Relaxed surfaces of La6S5As (C2/m)

Miller indices refer to the conventional cell with roughly a = 7.1 Å, b = 12.3 Å, c = 7.1 Å, beta = 109.5°. A slab's termination, or an adsorbate's site, needn't be the most stable one. Unless it was free, the lattice is the bulk crystal's, which may come from another functional.

A (10-1) slab (4 As, 24 La and 20 S atoms), relaxed in PBEsol:
48
Lattice="8.2833 0 0 0 12.4291 0 0 0 24.494" pbc="T T F"
As 2.076 6.215 7.706
S 6.216 2.037 7.779
S 2.067 2.061 7.812
S 6.208 6.215 7.777
S 2.067 10.368 7.812
S 6.216 10.392 7.779
La 4.14 0 7.935
La 0.001 0 8.039
La 4.161 4.123 8.005
La 8.264 4.128 8.002
La 4.161 8.306 8.005
La 8.264 8.301 8.002
As 4.144 0 10.771
S 8.281 0 10.806
La 2.038 2.098 10.809
La 6.246 2.105 10.797
S 4.139 4.139 10.796
S 0.003 4.179 10.79
La 2.075 6.215 10.81
La 6.209 6.215 10.756
S 0.003 8.25 10.79
S 4.139 8.29 10.796
La 2.038 10.331 10.809
La 6.246 10.324 10.797
La 4.145 0 13.738
La 8.278 0 13.684
S 2.067 2.036 13.704
S 6.215 2.076 13.698
La 0.033 4.117 13.685
La 4.108 4.11 13.697
S 2.073 6.215 13.688
As 6.21 6.215 13.723
La 0.033 8.312 13.685
La 4.108 8.319 13.697
S 2.067 10.393 13.704
S 6.215 10.353 13.698
La 2.09 2.087 16.492
La 6.193 2.091 16.489
La 2.07 6.215 16.455
La 2.09 10.342 16.492
La 6.193 10.338 16.489
La 6.214 6.215 16.559
S 4.146 0 16.717
S 0.004 4.153 16.682
S 4.137 4.178 16.715
S 0.004 8.276 16.682
S 4.137 8.251 16.715
As 8.277 0 16.788

A (10-1) slab with AsLa4S5 beyond the crystal's formula (8 As, 46 La and 40 S atoms), relaxed in PBEsol:
94
Lattice="12.4291 0 0 0 16.5667 0 0 0 24.494" pbc="T T F"
As 6.215 6.22 7.666
As 6.215 14.553 7.68
S 6.215 2.032 7.783
S 2.019 2.094 7.791
S 10.41 2.094 7.791
S 6.215 10.355 7.777
S 2.045 14.496 7.823
S 10.384 14.496 7.823
La 0 4.228 7.927
S 2.173 6.12 7.897
S 10.256 6.12 7.897
S 2.153 10.459 7.853
S 10.276 10.459 7.853
La 0 12.368 7.908
La 0 0.013 8.049
La 4.115 0.032 8.01
La 8.315 0.032 8.01
La 4.166 4.088 8.012
La 8.263 4.088 8.012
La 4.093 8.285 7.954
La 8.336 8.285 7.954
La 4.168 12.461 8
La 8.261 12.461 8
S 4.166 8.28 10.743
S 8.263 8.28 10.743
As 0 12.422 10.736
S 0 0.006 10.804
S 4.178 0 10.79
S 8.251 0 10.79
La 2.101 2.038 10.809
La 10.328 2.038 10.809
La 6.215 2.08 10.773
As 0 4.142 10.761
S 4.143 4.149 10.802
S 8.286 4.149 10.802
La 6.215 6.213 10.76
La 2.085 6.252 10.825
La 10.344 6.252 10.825
S 0 8.282 10.815
La 2.077 10.308 10.796
La 10.352 10.308 10.796
La 6.215 10.356 10.752
S 4.13 12.423 10.784
S 8.299 12.423 10.784
La 2.093 14.534 10.822
La 6.215 14.492 10.815
La 10.336 14.534 10.822
La 0 0.004 13.679
S 2.084 2.073 13.71
S 10.345 2.073 13.71
La 0 4.14 13.742
La 4.138 4.189 13.698
La 8.292 4.189 13.698
S 6.215 6.214 13.679
La 4.129 8.244 13.669
La 8.3 8.244 13.669
La 0 8.283 13.734
S 2.071 10.347 13.692
S 10.358 10.347 13.692
As 6.215 10.354 13.733
La 0 12.416 13.721
La 4.114 12.458 13.685
La 8.315 12.458 13.685
S 2.036 14.496 13.704
S 6.215 14.49 13.69
S 10.393 14.496 13.704
La 4.122 16.529 13.672
La 8.307 16.529 13.672
As 6.215 2.074 13.758
S 2.049 6.216 13.751
S 10.38 6.216 13.751
La 6.215 14.483 16.445
La 2.047 2.036 16.494
La 10.382 2.036 16.494
La 2.122 6.211 16.54
La 10.307 6.211 16.54
La 2.048 10.408 16.482
La 10.381 10.408 16.482
La 2.1 14.464 16.484
La 10.329 14.464 16.484
La 6.215 2.128 16.586
S 4.061 4.037 16.64
S 8.368 4.037 16.64
S 4.042 8.377 16.597
S 8.387 8.377 16.597
La 6.215 10.268 16.567
S 4.169 0 16.67
S 8.26 0 16.67
S 0 4.141 16.717
S 4.196 12.403 16.703
S 8.234 12.403 16.703
S 0 12.464 16.711
As 0 8.276 16.828
As 0 16.51 16.814

A (10-1) slab with AsLa4S5 beyond the crystal's formula (4 As, 22 La and 20 S atoms), relaxed in PBEsol:
46
Lattice="8.2833 0 0 0 12.4291 0 0 0 24.494" pbc="T T F"
As 2.006 6.215 7.653
S 6.266 6.215 7.771
La 4.12 0 7.905
S 6.095 2.131 7.869
S 2.176 2.155 7.906
S 2.176 10.274 7.906
S 6.095 10.298 7.869
La 8.275 4.065 7.95
La 4.149 4.195 8.001
La 4.149 8.234 8.001
La 8.275 8.364 7.95
As 4.145 0 10.744
S 0.003 4.163 10.739
S 0.003 8.266 10.739
S 0 0 10.816
La 2.031 2.077 10.827
La 6.258 2.069 10.797
S 4.141 4.14 10.792
La 2.07 6.215 10.76
La 6.21 6.215 10.754
S 4.141 8.289 10.792
La 2.031 10.353 10.827
La 6.258 10.36 10.797
La 0 0 13.734
La 4.144 0 13.74
S 6.213 2.075 13.702
La 0.039 4.138 13.667
La 4.095 4.145 13.697
S 2.071 6.215 13.678
As 6.209 6.215 13.75
La 0.039 8.291 13.667
La 4.095 8.284 13.697
S 6.213 10.354 13.702
S 2.067 2.051 13.755
S 2.067 10.378 13.755
La 6.205 2.019 16.493
La 2.078 2.149 16.544
La 2.078 10.28 16.544
La 6.205 10.41 16.493
S 4.258 4.084 16.625
S 8.178 4.06 16.588
La 6.233 6.215 16.589
S 4.258 8.345 16.625
S 8.178 8.369 16.588
S 4.088 0 16.723
As 0.065 0 16.841

A (10-1) slab with AsLa6S3 beyond the crystal's formula (8 As, 48 La and 38 S atoms), relaxed in PBEsol:
94
Lattice="12.4291 0 0 0 16.5667 0 0 0 24.494" pbc="T T F"
As 6.191 6.205 7.698
As 6.212 14.488 7.706
S 2.037 2.077 7.775
S 6.222 2.064 7.783
S 10.384 2.062 7.787
S 10.377 6.218 7.806
S 2.032 10.339 7.777
S 6.216 10.365 7.796
S 10.38 10.358 7.79
S 2.06 14.499 7.811
S 10.366 14.496 7.815
La 12.374 4.087 7.919
La 0.003 12.426 7.932
La 0.001 -0.001 8.036
La 4.121 0.014 8.004
La 8.302 0.015 8.002
La 4.182 4.053 8.002
La 8.305 4.125 8.004
La 8.298 8.298 8.008
La 12.37 8.335 8.042
La 4.175 8.359 7.999
La 4.115 12.407 8.012
La 8.301 12.41 8.007
As -0.001 4.14 10.75
S 0.001 0 10.803
La 2.104 2.038 10.788
La 10.33 2.031 10.796
La 6.212 2.068 10.762
S 4.139 4.14 10.79
S 8.291 4.143 10.793
La 2.099 6.249 10.844
La 6.204 6.209 10.811
La 10.337 6.247 10.806
S 4.181 8.285 10.792
S 8.248 8.28 10.796
S 12.425 8.285 10.804
La 2.102 10.309 10.795
La 10.326 10.319 10.804
La 6.209 10.356 10.773
As -0.001 12.424 10.766
S 4.133 12.428 10.802
S 8.292 12.428 10.796
La 2.094 14.532 10.813
La 6.214 14.493 10.818
La 10.334 14.533 10.815
S 4.176 16.56 10.791
S 8.251 16.564 10.79
La 0 0.003 13.676
S 2.082 2.068 13.692
As 6.216 2.072 13.728
S 10.352 2.068 13.698
La 0.005 4.14 13.721
La 4.113 4.187 13.699
La 8.317 4.178 13.69
S 2.033 6.211 13.702
S 6.219 6.211 13.69
S 10.395 6.217 13.698
La 4.116 8.247 13.65
La 8.307 8.249 13.688
La 0.01 8.287 13.683
S 2.075 10.356 13.704
As 6.216 10.356 13.744
S 10.353 10.353 13.701
La 0.002 12.428 13.732
La 4.111 12.459 13.706
La 8.314 12.465 13.698
S 2.038 14.503 13.703
S 6.213 14.496 13.691
S 10.392 14.499 13.704
La 4.121 16.531 13.681
La 8.309 16.53 13.679
La 2.1 2.09 16.482
La 10.342 2.087 16.487
La 2.039 6.138 16.495
La 6.274 6.161 16.452
La 10.345 6.198 16.486
La 2.032 10.443 16.492
La 10.339 10.372 16.49
La 2.094 14.482 16.49
La 6.214 14.497 16.458
La 10.341 14.482 16.492
La 6.212 2.07 16.561
La 6.27 10.409 16.575
S 8.278 0 16.679
S 8.263 4.138 16.704
S 12.427 4.131 16.698
S 4.182 4.158 16.717
S 8.266 8.279 16.688
S 4.178 12.419 16.719
S 8.259 12.434 16.707
S 12.422 12.433 16.711
S 4.154 16.564 16.683
As 0.003 0.008 16.788
As 0.024 8.292 16.796

A (10-1) slab with La4S10 beyond the crystal's formula (6 As, 40 La and 40 S atoms), relaxed in PBEsol:
86
Lattice="12.4291 0 0 0 16.5667 0 0 0 24.494" pbc="T T F"
As 6.215 14.493 7.689
La 0 4.138 7.823
La 0 8.316 7.849
S 1.956 10.481 7.801
S 10.473 10.481 7.801
S 2.099 14.503 7.848
S 10.33 14.503 7.848
La 4.136 0.055 7.912
La 8.293 0.055 7.912
S 6.215 1.835 7.889
S 1.944 1.923 7.91
S 10.485 1.923 7.91
S 1.81 6.221 7.85
S 10.619 6.221 7.85
La 4.12 12.361 7.941
La 8.309 12.361 7.941
S 6.215 10.592 7.954
La 0 12.486 7.975
La 0 16.485 8.102
La 2.17 6.231 10.624
La 10.259 6.231 10.624
S 0 8.265 10.647
S 4.178 0.014 10.71
S 8.251 0.014 10.71
La 6.215 2.154 10.696
As 0 4.159 10.723
La 2.12 10.306 10.731
La 6.215 10.287 10.748
La 10.309 10.306 10.731
S 4.155 12.401 10.747
S 8.274 12.401 10.747
S 0 0.023 10.847
La 2.133 2.083 10.83
La 10.296 2.083 10.83
S 4.172 4.179 10.816
S 8.257 4.179 10.816
As 0 12.386 10.825
La 6.215 14.494 10.771
S 4.208 8.249 10.903
S 8.221 8.249 10.903
La 2.09 14.506 10.854
La 10.339 14.506 10.854
La 6.215 6.189 11.029
La 0 8.307 13.465
S 2.007 6.248 13.591
S 10.422 6.248 13.591
S 6.215 14.473 13.646
La 4.125 16.557 13.64
La 8.305 16.557 13.64
La 0 0.002 13.723
S 2.06 2.095 13.747
As 6.215 2.11 13.669
S 10.369 2.095 13.747
La 0 4.21 13.746
S 2.043 10.317 13.678
S 10.386 10.317 13.678
La 4.081 12.414 13.664
La 8.348 12.414 13.664
La 4.095 4.19 13.762
La 8.334 4.19 13.762
S 6.215 6.231 13.847
As 6.215 10.337 13.771
La 0 12.343 13.798
S 2.037 14.482 13.784
S 10.392 14.482 13.784
La 4.045 8.265 13.87
La 8.384 8.265 13.87
La 6.215 14.578 16.392
La 6.215 2.011 16.519
S 0 3.904 16.54
La 2.095 2.135 16.553
La 10.334 2.135 16.553
La 6.215 6.18 16.645
S 4.404 8.275 16.644
S 8.025 8.275 16.644
S 4.271 12.573 16.584
S 8.158 12.573 16.584
S 0 12.661 16.605
La 2.079 14.442 16.582
La 10.35 14.442 16.582
S 4.116 16.56 16.646
S 8.313 16.56 16.646
S 4.259 4.016 16.693
S 8.17 4.016 16.693
La 6.215 10.358 16.671
As 0 0.003 16.805

A (10-1) slab with La4S8 beyond the crystal's formula (6 As, 40 La and 38 S atoms), relaxed in PBEsol:
84
Lattice="8.2833 0 0 0 24.8581 0 0 0 24.494" pbc="T T F"
As 2.078 18.619 7.744
La 4.142 12.461 7.848
S 6.208 14.542 7.756
S 2.076 14.563 7.795
S 6.207 18.617 7.824
S 2.076 22.691 7.824
S 6.21 22.714 7.783
La 4.14 24.821 7.848
S 2.044 1.736 7.888
S 6.241 1.733 7.893
S 2.055 10.666 7.864
S 6.228 10.665 7.872
La 0.001 12.5 7.933
La 0.003 24.777 7.931
La 8.263 20.644 8.033
La 4.161 20.654 8.034
La 4.159 16.565 8.081
La 8.265 16.576 8.08
La 2.051 10.259 10.636
La 6.232 10.261 10.645
As 4.148 0.008 10.704
S 8.279 0.022 10.714
La 2.062 2.169 10.69
La 6.222 2.178 10.686
S 0.003 4.239 10.736
S 4.14 4.215 10.745
As 4.143 12.402 10.735
S 8.282 12.394 10.711
S 4.14 8.228 10.848
La 2.03 14.531 10.791
La 6.253 14.535 10.782
La 2.07 18.625 10.849
La 6.214 18.621 10.807
S 0.004 20.662 10.804
S 4.139 20.694 10.812
La 2.044 22.74 10.824
La 6.24 22.726 10.813
La 6.207 6.214 10.887
S 0.002 8.207 10.872
S 0.003 16.594 10.888
S 4.139 16.556 10.889
La 2.077 6.205 10.995
La 8.277 12.439 13.499
La 0.001 0.018 13.645
S 2.067 2.05 13.606
S 6.215 2.087 13.605
S 2.068 10.437 13.622
S 6.214 10.415 13.646
La 4.146 12.429 13.607
La 4.139 0.023 13.686
La 0.041 4.113 13.703
La 4.101 4.109 13.712
S 6.214 14.429 13.749
La 0.027 20.762 13.67
La 4.114 20.775 13.681
S 2.067 22.84 13.69
S 6.215 22.808 13.682
S 2.072 6.25 13.783
As 6.211 6.242 13.759
La 4.121 8.383 13.849
S 2.067 14.405 13.758
La 0.008 16.474 13.804
La 4.132 16.466 13.808
S 2.074 18.622 13.78
As 6.206 18.636 13.79
La 0.019 8.384 13.858
La 2.088 2.068 16.414
La 6.194 2.079 16.413
La 6.192 22.848 16.46
La 2.09 22.858 16.461
La 2.07 6.144 16.561
La 6.212 6.182 16.646
S 0.015 7.977 16.63
S 4.126 7.979 16.622
S 0.027 16.908 16.606
S 4.113 16.91 16.601
La 2.068 18.725 16.563
La 6.214 18.681 16.646
S 4.147 0.027 16.67
S 4.145 4.101 16.738
S 8.277 4.081 16.699
S 4.144 20.788 16.711
S 8.278 20.811 16.67
As 8.276 0.025 16.75
